Relaxed structures from a DFT study of a free-standing (100) film of 6 cation layers cut from polar orthorhombic (Pca21) HfO2; polar axis c, 1×2 cell, bare, doped with 1 Al for Hf and 1 interstitial H per 51 Å² cell

They can include metastable forms, forms that only their symmetry keeps from distorting, and reference structures, such as a clean host or a free molecule. Many lattices were held, and may come from another functional. Learned potentials proposed many of the starting structures, and made any amorphous part.

A film (1 Al, 1 H, 23 Hf and 48 O atoms), relaxed in r2SCAN+rVV10:
73
Lattice="5.0147 0 0 0 10.0762 0 0 0 30.4" pbc="T T F"
O 2.478 2.407 7.01
O 2.482 7.455 7.021
O 0.025 0.06 7.203
O 0.031 5.105 7.195
Hf 1.294 3.691 7.941
Hf 1.291 8.73 7.953
Hf 3.716 1.239 8.123
Hf 3.725 6.278 8.123
O 4.796 2.788 8.816
O 4.799 7.827 8.836
O 2.414 4.953 9.039
O 2.405 9.994 9.059
O 2.385 2.451 9.599
O 2.385 7.491 9.612
O 4.764 0.348 9.922
O 4.772 5.383 9.91
Hf 3.701 3.718 10.524
Hf 3.695 8.758 10.538
Hf 1.309 1.219 10.839
Hf 1.306 6.257 10.841
O 0.306 2.938 11.435
O 0.285 7.965 11.464
O 2.659 4.98 11.793
O 2.657 10.017 11.82
O 2.685 2.467 12.171
O 2.668 7.509 12.192
O 0.302 0.436 12.59
O 0.303 5.471 12.581
Hf 1.342 3.724 13.156
Hf 1.321 8.765 13.174
Hf 3.678 1.207 13.486
Hf 3.702 6.263 13.485
O 4.718 2.946 14.055
O 4.7 8.013 14.104
O 2.358 4.998 14.448
O 2.321 10.035 14.492
O 2.337 2.473 14.783
O 2.318 7.528 14.814
O 4.686 0.446 15.235
O 4.723 5.473 15.204
Hf 3.711 3.725 15.773
Hf 3.648 8.789 15.827
Hf 1.312 1.223 16.122
Hf 1.34 6.238 16.11
O 0.35 2.996 16.713
O 0.168 7.894 16.82
O 2.691 4.99 17.02
O 2.606 10.023 17.117
O 2.73 2.48 17.428
O 2.579 7.519 17.47
O 0.232 0.435 17.825
O 0.353 5.462 17.851
Hf 1.431 3.77 18.409
Hf 1.246 8.801 18.49
Hf 3.865 6.451 18.686
Hf 3.691 1.256 18.796
O 4.94 2.852 19.431
O 4.564 8.179 19.427
O 2.566 5.129 19.536
O 2.201 0.106 19.648
O 2.484 2.653 20.153
O 2.118 7.592 20.266
O 4.995 5.565 20.482
O 4.563 0.463 20.572
Al 1.638 5.984 20.881
Hf 3.844 4.005 21.116
Hf 1.109 1.514 21.209
Hf 3.312 9.057 21.204
O 2.511 5.087 22.083
O 2.146 0.215 22.243
O 0.028 2.862 22.172
O 4.269 8.007 22.516
H 4.331 7.627 23.39

A film (1 Al, 1 H, 23 Hf and 48 O atoms), relaxed in r2SCAN+rVV10:
73
Lattice="5.0147 0 0 0 10.0762 0 0 0 30.4" pbc="T T F"
O 2.504 2.386 6.999
O 2.508 7.432 7.009
O 0.052 0.038 7.192
O 0.056 5.082 7.183
Hf 1.32 3.669 7.93
Hf 1.318 8.708 7.942
Hf 3.743 1.217 8.111
Hf 3.75 6.255 8.112
O 4.822 2.766 8.804
O 4.825 7.804 8.823
O 2.438 4.931 9.031
O 2.431 9.971 9.048
O 2.412 2.427 9.587
O 2.412 7.468 9.599
O 4.79 0.325 9.911
O 4.798 5.359 9.899
Hf 3.729 3.693 10.513
Hf 3.724 8.734 10.525
Hf 1.338 1.193 10.827
Hf 1.335 6.231 10.829
O 0.335 2.913 11.422
O 0.315 7.941 11.449
O 2.689 4.955 11.783
O 2.686 9.991 11.81
O 2.714 2.441 12.159
O 2.697 7.483 12.178
O 0.331 0.411 12.578
O 0.333 5.446 12.569
Hf 1.37 3.697 13.144
Hf 1.35 8.738 13.16
Hf 3.706 1.179 13.473
Hf 3.73 6.236 13.472
O 4.744 2.921 14.04
O 4.728 7.987 14.087
O 2.386 4.97 14.438
O 2.349 10.007 14.48
O 2.364 2.445 14.769
O 2.348 7.499 14.798
O 4.713 0.421 15.221
O 4.751 5.447 15.191
Hf 3.739 3.697 15.759
Hf 3.679 8.759 15.812
Hf 1.342 1.192 16.108
Hf 1.372 6.208 16.096
O 0.379 2.966 16.696
O 0.209 7.873 16.794
O 2.723 4.962 17.011
O 2.639 9.993 17.104
O 2.757 2.449 17.414
O 2.617 7.487 17.455
O 0.264 0.402 17.811
O 0.384 5.435 17.839
Hf 1.455 3.734 18.395
Hf 1.274 8.764 18.47
Hf 3.887 6.408 18.677
Hf 3.718 1.218 18.778
O 4.964 2.817 19.413
O 4.598 8.136 19.411
O 2.593 5.083 19.527
O 2.232 0.063 19.633
O 2.511 2.608 20.139
O 2.157 7.542 20.251
O 4.593 0.422 20.549
O 0.007 5.521 20.47
Al 1.664 5.939 20.871
Hf 3.872 3.958 21.103
Hf 1.141 1.465 21.194
Hf 3.349 9.012 21.184
O 2.538 5.039 22.071
O 2.183 0.169 22.227
O 0.056 2.81 22.155
O 4.336 7.989 22.497
H 4.442 7.697 23.401

A film (1 Al, 1 H, 23 Hf and 48 O atoms), relaxed in r2SCAN+rVV10:
73
Lattice="5.0147 0 0 0 10.0762 0 0 0 29.5" pbc="T T F"
O 2.656 1.623 6.996
O 2.655 6.661 6.985
O 0.18 4.335 7.222
O 0.183 9.379 7.226
Hf 1.402 2.859 7.902
Hf 1.405 7.897 7.896
Hf 3.877 0.486 8.142
Hf 3.874 5.522 8.133
O 2.64 4.083 8.753
O 2.642 9.12 8.752
O 4.969 2.028 9.067
O 4.967 7.065 9.056
O 2.442 1.671 9.612
O 2.442 6.708 9.597
O 4.772 4.691 9.97
O 4.773 9.732 9.98
Hf 3.563 3.135 10.512
Hf 3.561 8.172 10.504
Hf 1.045 0.879 10.894
Hf 1.048 5.911 10.881
O 2.276 4.376 11.397
O 2.279 9.42 11.398
O 5.003 2.434 11.837
O 5.007 7.469 11.824
O 2.519 1.997 12.238
O 2.521 7.035 12.211
O 0.218 0.055 12.694
O 0.219 5.085 12.674
Hf 1.442 3.522 13.176
Hf 1.447 8.561 13.163
Hf 3.945 1.3 13.587
Hf 3.949 6.338 13.559
O 2.729 4.775 14.051
O 2.719 9.821 14.068
O 0 2.842 14.533
O 0 7.881 14.508
O 2.476 2.397 14.908
O 2.489 7.436 14.859
O 4.776 5.497 15.337
O 4.758 0.475 15.387
Hf 3.564 3.936 15.837
Hf 3.542 8.979 15.844
Hf 1.051 6.751 16.204
Hf 1.033 1.722 16.276
O 2.275 5.181 16.72
O 2.257 0.151 16.767
O 4.999 8.264 17.132
O 4.985 3.27 17.192
O 2.496 7.838 17.548
O 2.496 2.801 17.626
O 0.231 5.903 17.987
O 0.209 0.906 18.074
Hf 1.433 4.37 18.503
Hf 1.413 9.379 18.535
Hf 3.934 7.121 18.86
Hf 3.884 2.071 18.979
O 2.804 5.516 19.405
O 2.642 0.555 19.505
O 4.767 8.812 19.587
O 0.097 3.517 19.829
O 2.323 8.177 20.328
O 2.588 3.228 20.49
O 4.927 6.336 20.639
O 4.693 1.192 20.842
Hf 3.708 9.556 21.176
Hf 3.648 4.916 21.276
Hf 0.998 2.486 21.486
Al 1.172 7.285 21.46
O 2.306 6.067 22.118
O 2.125 0.707 22.244
O 0.143 8.601 22.177
O 4.885 3.743 22.434
H 1.447 0.048 22.515

A film (1 Al, 1 H, 23 Hf and 48 O atoms), relaxed in r2SCAN+rVV10:
73
Lattice="5.0147 0 0 0 10.0762 0 0 0 29.3" pbc="T T F"
O 2.495 2.451 7.015
O 2.502 7.495 7.021
O 0.044 0.104 7.205
O 0.049 5.147 7.199
Hf 1.311 3.734 7.948
Hf 1.313 8.774 7.952
Hf 3.735 1.282 8.126
Hf 3.744 6.321 8.126
O 4.813 2.832 8.821
O 4.82 7.871 8.834
O 2.432 4.997 9.048
O 2.424 10.036 9.06
O 2.401 2.493 9.604
O 2.411 7.532 9.611
O 4.782 0.392 9.922
O 4.793 5.425 9.915
Hf 3.717 3.762 10.527
Hf 3.722 8.797 10.538
Hf 1.325 1.261 10.843
Hf 1.333 6.297 10.842
O 0.317 2.977 11.443
O 0.32 8.011 11.454
O 2.685 5.022 11.805
O 2.68 10.06 11.818
O 2.693 2.512 12.174
O 2.703 7.548 12.19
O 0.321 0.471 12.592
O 0.334 5.519 12.584
Hf 1.351 3.77 13.161
Hf 1.357 8.799 13.172
Hf 3.687 1.241 13.47
Hf 3.729 6.303 13.497
O 4.73 2.981 14.06
O 4.736 8.056 14.092
O 2.389 5.026 14.467
O 2.331 10.071 14.486
O 2.341 2.512 14.782
O 2.394 7.551 14.826
O 4.668 0.502 15.221
O 4.77 5.498 15.198
Hf 3.717 3.759 15.782
Hf 3.728 8.816 15.843
Hf 1.299 1.265 16.08
Hf 1.388 6.261 16.123
O 0.324 2.974 16.72
O 0.339 7.978 16.715
O 2.751 5.029 17.061
O 2.528 10.03 17.089
O 2.695 2.457 17.439
O 2.707 7.623 17.532
O 0.135 0.262 17.79
O 0.373 5.418 17.789
Al 1.329 8.898 18.064
Hf 1.352 3.725 18.434
Hf 3.579 1.055 18.746
Hf 3.861 6.367 18.681
O 0.493 7.748 19.285
O 4.851 2.639 19.396
O 2.529 5.056 19.531
O 2.064 9.866 19.579
H 0.163 8.324 19.996
O 2.341 2.527 20.073
O 4.972 5.251 20.383
O 3.207 7.368 20.376
O 4.416 0.178 20.55
Hf 3.661 3.87 21.045
Hf 0.817 1.527 21.094
Hf 1.576 6.271 21.079
Hf 2.781 9.161 21.337
O 1.296 7.979 22.009
O 4.824 2.771 22.163
O 2.498 4.963 22.186
O 2.053 0.631 22.285

A film (1 Al, 1 H, 23 Hf and 48 O atoms), relaxed in r2SCAN+rVV10:
73
Lattice="5.0147 0 0 0 10.0762 0 0 0 29.3" pbc="T T F"
O 2.56 2.536 6.985
O 2.582 7.604 6.984
O 0.12 5.235 7.131
O 0.108 0.186 7.171
Hf 1.374 3.83 7.901
Hf 1.385 8.87 7.922
Hf 3.805 1.372 8.092
Hf 3.825 6.411 8.071
O 4.887 2.916 8.785
O 4.913 7.942 8.819
O 2.499 0.053 9.028
O 2.515 5.089 8.97
O 2.474 2.584 9.585
O 2.491 7.629 9.577
O 4.88 5.488 9.834
O 4.866 0.471 9.887
Hf 3.792 3.857 10.486
Hf 3.787 8.898 10.51
Hf 1.395 1.352 10.82
Hf 1.382 6.4 10.778
O 0.373 3.05 11.423
O 0.346 8.074 11.459
O 2.718 5.116 11.708
O 2.746 0.076 11.787
O 2.766 2.612 12.178
O 2.732 7.641 12.164
O 0.357 5.583 12.487
O 0.376 0.529 12.556
Hf 1.422 3.896 13.109
Hf 1.405 8.881 13.177
Hf 3.768 1.311 13.445
Hf 3.818 6.454 13.445
O 4.925 2.95 14.082
O 4.783 8.157 14.111
O 2.376 0.119 14.437
O 2.509 5.142 14.37
O 2.483 2.648 14.787
O 2.431 7.658 14.836
O 4.932 5.489 15.033
O 4.7 0.541 15.235
Hf 3.859 3.9 15.714
Hf 1.358 1.416 15.95
Hf 3.744 8.939 15.946
Hf 1.465 6.295 16.075
O 0.212 7.789 16.713
O 0.174 2.855 16.789
O 2.849 5.101 16.965
O 2.219 9.995 17.036
O 2.509 2.392 17.535
O 2.61 7.606 17.558
O 0.369 5.299 17.655
O 4.715 9.934 17.791
Al 1.148 8.777 18.039
Hf 1.127 3.608 18.535
Hf 3.814 6.258 18.56
Hf 3.349 0.915 18.762
O 0.431 7.548 19.279
O 4.704 2.392 19.407
O 2.522 4.889 19.429
O 1.84 9.746 19.576
H 0.047 8.093 19.987
O 2.17 2.389 20.164
O 4.999 4.936 20.194
O 3.145 7.196 20.324
O 4.221 0.021 20.575
Hf 3.567 3.696 20.996
Hf 1.514 6.092 20.97
Hf 0.657 1.328 21.135
Hf 2.622 8.977 21.302
O 1.17 7.747 21.951
O 2.452 4.838 22.12
O 4.688 2.618 22.173
O 1.869 0.387 22.316

A film (1 Al, 1 H, 23 Hf and 48 O atoms), relaxed in r2SCAN+rVV10:
73
Lattice="5.0147 0 0 0 10.0762 0 0 0 29.3" pbc="T T F"
O 2.392 2.45 6.996
O 2.401 7.506 6.983
O 4.956 5.14 7.14
O 4.953 0.1 7.173
Hf 1.202 3.742 7.909
Hf 1.21 8.777 7.923
Hf 3.637 1.281 8.099
Hf 3.644 6.32 8.075
O 4.721 2.824 8.796
O 4.73 7.853 8.808
O 2.331 5.002 8.992
O 2.326 10.039 9.03
O 2.31 2.495 9.595
O 2.311 7.537 9.571
O 4.7 5.401 9.841
O 4.695 0.378 9.89
Hf 3.629 3.761 10.499
Hf 3.611 8.804 10.509
Hf 1.231 1.256 10.821
Hf 1.216 6.298 10.779
O 0.202 2.945 11.431
O 0.186 7.987 11.443
O 2.566 5.025 11.729
O 2.57 10.054 11.792
O 2.568 7.555 12.148
O 2.59 2.503 12.198
O 0.194 5.464 12.48
O 0.207 0.452 12.555
Hf 1.236 3.764 13.144
Hf 1.232 8.806 13.145
Hf 3.606 6.273 13.391
Hf 3.63 1.256 13.495
O 4.676 2.931 14.098
O 4.64 7.978 14.079
O 2.285 5.037 14.361
O 2.276 10.068 14.473
O 2.286 2.532 14.843
O 2.219 7.556 14.76
O 4.669 5.417 15.041
O 4.705 0.366 15.191
Hf 3.626 3.816 15.816
Hf 3.574 8.778 15.764
Hf 1.166 6.297 16.022
Hf 1.293 1.229 16.109
O 0.008 2.686 16.804
O 4.869 7.665 16.804
O 2.401 5.012 16.921
O 2.802 0.121 17.103
O 2.541 2.544 17.516
O 2.419 7.701 17.454
O 4.997 5.213 17.58
O 0.363 0.384 17.855
Al 3.894 1.43 18.102
Hf 1.279 3.892 18.472
Hf 3.905 6.642 18.482
Hf 1.698 9.261 18.767
O 4.603 2.703 19.281
O 2.545 5.313 19.374
O 0.315 7.823 19.406
O 3.21 0.451 19.595
H 5.006 2.207 20.015
O 2.852 7.844 20.112
O 0.046 5.255 20.189
O 1.913 2.99 20.261
O 0.831 0.09 20.578
Hf 3.525 4.126 20.937
Hf 1.455 6.5 20.951
Hf 4.378 8.88 21.129
Hf 2.415 1.234 21.309
O 3.863 2.472 21.936
O 2.578 5.378 22.081
O 0.348 7.576 22.148
O 3.175 9.824 22.317

A film (1 Al, 1 H, 23 Hf and 48 O atoms), relaxed in r2SCAN+rVV10:
73
Lattice="5.0147 0 0 0 10.0762 0 0 0 29.3" pbc="T T F"
O 2.5 2.561 7.016
O 2.52 7.612 6.982
O 0.054 0.219 7.19
O 0.063 5.256 7.162
Hf 1.314 3.851 7.931
Hf 1.332 8.887 7.923
Hf 3.747 1.39 8.119
Hf 3.759 6.436 8.088
O 4.818 2.948 8.803
O 4.844 7.975 8.801
O 2.436 0.068 9.043
O 2.445 5.114 9.019
O 2.408 2.603 9.619
O 2.436 7.645 9.567
O 4.792 0.51 9.914
O 4.814 5.523 9.873
Hf 3.735 3.874 10.505
Hf 3.732 8.914 10.516
Hf 1.36 6.404 10.787
Hf 1.334 1.366 10.858
O 0.306 3.078 11.44
O 0.34 8.119 11.41
O 2.682 0.079 11.811
O 2.708 5.127 11.766
O 2.712 7.65 12.136
O 2.655 2.596 12.239
O 0.369 5.619 12.529
O 0.317 0.584 12.598
Hf 1.37 8.903 13.139
Hf 1.316 3.868 13.163
Hf 3.747 6.39 13.411
Hf 3.712 1.369 13.543
O 4.734 8.13 13.999
O 4.696 3.123 14.058
O 2.456 5.08 14.4
O 2.346 0.087 14.499
O 2.386 7.597 14.761
O 2.416 2.635 14.987
O 4.786 5.514 15.125
O 4.738 0.517 15.216
Al 3.711 4.012 15.452
Hf 3.762 8.834 15.763
Hf 1.44 6.2 16.031
Hf 1.391 1.248 16.131
O 4.955 3.027 16.623
O 0.327 7.939 16.598
O 2.761 4.801 16.937
O 2.638 9.955 17.094
H 4.247 2.765 17.239
O 2.672 7.394 17.455
O 0.21 0.301 17.784
O 2.366 2.253 17.762
O 0.409 5.498 17.751
Hf 1.246 8.692 18.336
Hf 1.238 3.789 18.465
Hf 3.723 6.101 18.654
Hf 3.621 0.992 18.849
O 4.795 2.651 19.279
O 4.803 7.74 19.32
O 2.594 4.684 19.624
O 2.356 9.727 19.72
O 2.533 7.16 20.246
O 0.041 4.99 20.276
O 4.807 0.062 20.489
O 2.605 2.089 20.491
Hf 3.887 3.511 21.143
Hf 3.798 8.517 21.153
Hf 1.418 5.944 21.335
Hf 1.374 0.851 21.416
O 0.11 7.314 22.045
O 0.192 2.367 22.093
O 2.684 4.724 22.239
O 2.538 9.597 22.318

A film (1 Al, 1 H, 23 Hf and 48 O atoms), relaxed in r2SCAN+rVV10:
73
Lattice="5.0147 0 0 0 10.0762 0 0 0 29.3" pbc="T T F"
O 2.697 2.438 7.029
O 2.705 7.482 6.992
O 0.25 0.087 7.175
O 0.241 5.11 7.16
Hf 1.5 3.722 7.944
Hf 1.52 8.763 7.928
Hf 3.952 1.261 8.115
Hf 3.943 6.299 8.087
O 0.011 2.801 8.841
O 0.028 7.826 8.807
O 2.634 4.985 9.022
O 2.652 10.011 9.024
O 2.604 2.482 9.633
O 2.632 7.505 9.585
O 0.006 0.339 9.878
O 5.012 5.374 9.859
Hf 3.913 3.76 10.538
Hf 3.947 8.772 10.507
Hf 1.518 1.241 10.841
Hf 1.53 6.27 10.797
O 0.558 7.989 11.426
O 0.41 2.856 11.506
O 2.837 4.994 11.777
O 2.893 10.05 11.765
O 2.793 2.487 12.229
O 2.972 7.535 12.16
O 0.449 5.387 12.471
O 0.491 0.398 12.581
Hf 1.636 8.798 13.119
Hf 1.466 3.739 13.201
Hf 3.924 1.297 13.47
Hf 3.948 6.251 13.46
O 4.822 3.003 14.124
O 0.36 7.619 14.074
O 2.505 5.085 14.414
O 2.507 0.091 14.465
O 2.835 7.688 14.786
O 2.411 2.543 14.895
O 4.923 0.409 15.168
O 4.867 5.389 15.196
Al 1.44 1.225 15.648
Hf 1.386 6.589 15.752
Hf 3.677 3.904 15.938
Hf 3.667 9.159 16.084
O 0.354 2.495 16.629
O 0.169 7.904 16.661
O 2.144 0.234 17.014
O 2.236 5.141 16.981
H 4.947 1.797 17.158
O 2.579 7.684 17.452
O 2.812 2.759 17.624
O 4.641 4.842 17.721
O 4.53 10.03 17.856
Hf 1.161 3.706 18.406
Hf 1.062 8.758 18.394
Hf 3.414 6.161 18.636
Hf 3.301 1.213 18.841
O 4.977 2.353 19.302
O 4.875 7.431 19.272
O 1.965 5.101 19.625
O 1.85 0.064 19.695
O 2.229 7.646 20.186
O 2.276 2.591 20.311
O 4.375 5.233 20.402
O 4.27 0.262 20.56
Hf 0.728 6.531 21.09
Hf 0.721 1.484 21.178
Hf 3.137 4.076 21.37
Hf 3.065 9.056 21.38
O 4.541 7.813 22.027
O 4.585 2.848 22.078
O 1.894 5.343 22.245
O 1.831 0.22 22.308

A film (1 Al, 1 H, 23 Hf and 48 O atoms), relaxed in r2SCAN+rVV10:
73
Lattice="5.0147 0 0 0 10.0762 0 0 0 29.3" pbc="T T F"
O 2.452 2.546 7.023
O 2.479 7.606 6.992
O 0.008 0.207 7.203
O 0.023 5.25 7.169
Hf 1.269 3.84 7.938
Hf 1.289 8.878 7.934
Hf 3.701 1.379 8.13
Hf 3.716 6.427 8.096
O 4.766 2.942 8.804
O 4.807 7.961 8.814
O 2.404 5.102 9.023
O 2.39 0.058 9.06
O 2.358 2.592 9.626
O 2.399 7.632 9.575
O 4.748 0.502 9.926
O 4.77 5.513 9.882
Hf 3.688 3.863 10.506
Hf 3.692 8.902 10.529
Hf 1.312 6.402 10.795
Hf 1.297 1.345 10.87
O 0.262 3.063 11.437
O 0.31 8.123 11.417
O 2.644 0.063 11.825
O 2.652 5.11 11.772
O 2.677 7.633 12.145
O 2.62 2.58 12.243
O 0.315 5.613 12.532
O 0.282 0.583 12.618
Hf 1.274 3.863 13.134
Hf 1.339 8.892 13.152
Hf 3.695 6.369 13.437
Hf 3.683 1.371 13.569
O 4.706 8.107 14.011
O 4.644 3.149 14.067
O 2.377 5.067 14.417
O 2.322 0.07 14.516
O 2.35 7.592 14.758
O 2.367 2.622 15.007
O 4.705 0.516 15.236
O 4.709 5.528 15.164
Al 3.623 4.002 15.511
Hf 3.738 8.811 15.776
H 0.741 3.437 15.885
Hf 1.384 6.23 16.048
Hf 1.379 1.173 16.178
O 0.103 3.121 16.552
O 0.332 7.985 16.621
O 2.698 4.805 16.946
O 2.657 9.942 17.119
O 2.663 7.405 17.432
O 2.314 2.259 17.75
O 0.224 0.325 17.812
O 0.374 5.533 17.774
Hf 1.267 8.696 18.397
Hf 1.214 3.794 18.465
Hf 3.699 6.14 18.674
Hf 3.624 1.093 18.813
O 4.753 2.737 19.298
O 4.747 7.804 19.32
O 2.513 4.781 19.638
O 2.337 9.845 19.711
O 2.429 7.293 20.185
O 4.962 5.096 20.31
O 4.773 0.143 20.49
O 2.538 2.206 20.461
Hf 3.732 8.623 21.137
Hf 3.815 3.607 21.16
Hf 1.349 6.054 21.317
Hf 1.325 0.958 21.403
O 0.039 7.417 22.035
O 0.123 2.456 22.096
O 2.608 4.839 22.24
O 2.48 9.699 22.308

A film (1 Al, 1 H, 23 Hf and 48 O atoms), relaxed in r2SCAN+rVV10:
73
Lattice="5.0147 0 0 0 10.0762 0 0 0 29.3" pbc="T T F"
O 2.485 7.198 6.992
O 2.609 2.336 7.061
O 0.126 10.028 7.204
O 0.044 4.917 7.263
Hf 1.331 8.534 7.897
Hf 1.353 3.553 7.983
Hf 3.818 1.105 8.14
Hf 3.737 6.121 8.161
O 4.778 7.717 8.807
O 2.54 9.783 8.845
O 4.963 2.596 8.983
O 2.433 4.792 9.118
O 2.345 7.342 9.588
O 2.518 2.278 9.662
O 4.76 0.234 10.002
O 4.755 5.298 9.978
Hf 3.638 8.659 10.488
Hf 3.713 3.63 10.623
Hf 1.23 1.279 10.836
Hf 1.282 6.182 10.9
O 0.387 3.02 11.523
O 0.239 7.89 11.484
O 2.329 9.822 11.555
O 2.678 4.891 11.871
O 2.671 7.426 12.179
O 2.71 2.289 12.354
O 0.116 0.606 12.748
O 0.347 5.473 12.677
Hf 1.392 8.732 13.122
Hf 1.397 3.714 13.251
H 0.752 0.918 13.417
Hf 3.751 6.293 13.523
Al 3.635 1.485 13.788
O 4.722 3.012 14.132
O 4.718 8.076 14.062
O 2.377 0.105 14.297
O 2.364 5.073 14.542
O 2.337 7.627 14.784
O 2.39 2.549 14.883
O 4.657 0.63 15.233
O 4.72 5.588 15.288
Hf 3.698 8.927 15.731
Hf 3.711 3.848 15.862
Hf 1.355 6.37 16.148
Hf 1.291 1.34 16.164
O 0.298 8.138 16.681
O 0.33 3.091 16.765
O 2.636 0.057 17.06
O 2.692 5.11 17.155
O 2.668 2.586 17.528
O 2.659 7.616 17.476
O 0.278 0.54 17.863
O 0.325 5.599 17.881
Hf 1.312 8.898 18.431
Hf 1.327 3.878 18.504
Hf 3.703 1.337 18.794
Hf 3.707 6.377 18.771
O 4.786 2.988 19.417
O 4.765 8.052 19.374
O 2.374 0.066 19.676
O 2.414 5.106 19.725
O 2.408 7.607 20.242
O 2.421 2.575 20.279
O 4.783 0.415 20.496
O 4.823 5.435 20.486
Hf 3.734 3.899 21.205
Hf 3.719 8.928 21.172
Hf 1.288 1.311 21.363
Hf 1.307 6.349 21.367
O 0.041 2.722 22.131
O 0.027 7.756 22.098
O 2.47 0.018 22.279
O 2.498 5.078 22.308

A film (1 Al, 1 H, 23 Hf and 48 O atoms), relaxed in r2SCAN+rVV10:
73
Lattice="5.0147 0 0 0 10.0762 0 0 0 29.4" pbc="T T F"
O 2.57 1.659 6.993
O 2.565 6.677 6.997
O 0.096 4.362 7.23
O 0.092 9.403 7.208
Hf 1.324 2.893 7.911
Hf 1.312 7.927 7.89
Hf 3.79 0.511 8.129
Hf 3.791 5.549 8.143
O 2.557 4.112 8.786
O 2.547 9.153 8.752
O 4.884 7.086 9.031
O 4.884 2.05 9.055
O 2.365 1.695 9.61
O 2.363 6.735 9.62
O 4.711 4.707 9.988
O 4.692 9.753 9.958
Hf 3.506 3.142 10.515
Hf 3.472 8.211 10.509
Hf 0.977 0.877 10.888
Hf 0.984 5.922 10.897
O 2.255 4.413 11.445
O 2.186 9.422 11.429
O 4.977 2.472 11.823
O 4.904 7.446 11.772
O 2.486 1.995 12.225
O 2.399 7.066 12.257
O 0.12 0.074 12.657
O 0.191 5.124 12.764
Hf 1.413 3.498 13.161
Hf 1.305 8.574 13.238
Hf 3.813 6.365 13.521
Hf 3.87 1.273 13.616
O 2.686 4.777 14.131
O 2.587 9.844 14.104
O 4.665 7.997 14.299
O 4.97 2.864 14.53
O 2.443 2.418 14.901
H 0.694 5.248 14.928
O 2.173 7.422 15.012
O 4.718 0.436 15.354
O 4.96 5.617 15.426
Hf 3.503 8.86 15.834
Hf 3.53 3.921 15.887
Hf 1.019 1.644 16.231
Al 1.216 6.74 16.552
O 2.329 5.251 16.735
O 2.286 0.134 16.752
O 0.032 8.15 17.059
O 5.012 3.221 17.173
O 2.531 2.81 17.551
O 2.508 7.793 17.587
O 0.193 0.812 17.999
O 0.319 5.899 18.007
Hf 1.471 4.336 18.522
Hf 1.448 9.364 18.503
Hf 3.949 2.068 18.9
Hf 3.987 7.085 18.854
O 2.706 0.535 19.438
O 2.792 5.53 19.429
O 0.071 3.527 19.79
O 0.022 8.581 19.754
O 2.526 8.22 20.324
O 2.561 3.177 20.351
O 4.865 1.119 20.644
O 4.904 6.153 20.638
Hf 3.633 9.747 21.25
Hf 3.663 4.719 21.267
Hf 1.11 2.327 21.497
Hf 1.114 7.375 21.503
O 2.321 0.851 22.185
O 2.347 5.912 22.182
O 4.888 3.576 22.407
O 4.862 8.614 22.389
